Relaxed structures: Rb2VPAs

Hydrostatic pressure was applied to Rb2VPAs. The atoms and the lattice relaxed at each pressure.

Rb2VPAs (Immm), at 1.5 GPa, spin-polarized, relaxed in PBEsol (VASP):
{"group": "Immm", "cell": {"a": 4.69, "b": 4.845, "c": 11.379}, "sites": [["As", "2a", 0, 0, 0], ["P", "2c", 0, 0, 0.5], ["Rb", "4j", 0, 0.5, 0.3011], ["V", "2d", 0, 0.5, 0]]}

Rb2VPAs (Immm), at 3 GPa, spin-polarized, relaxed in PBEsol (VASP):
{"group": "Immm", "cell": {"a": 4.658, "b": 4.809, "c": 11.097}, "sites": [["As", "2a", 0, 0, 0], ["P", "2c", 0, 0, 0.5], ["Rb", "4j", 0, 0.5, 0.2978], ["V", "2d", 0, 0.5, 0]]}

Rb2VPAs (Immm), at 4.5 GPa, spin-polarized, relaxed in PBEsol (VASP):
{"group": "Immm", "cell": {"a": 4.629, "b": 4.776, "c": 10.886}, "sites": [["As", "2a", 0, 0, 0], ["P", "2c", 0, 0, 0.5], ["Rb", "4j", 0, 0.5, 0.2955], ["V", "2d", 0, 0.5, 0]]}
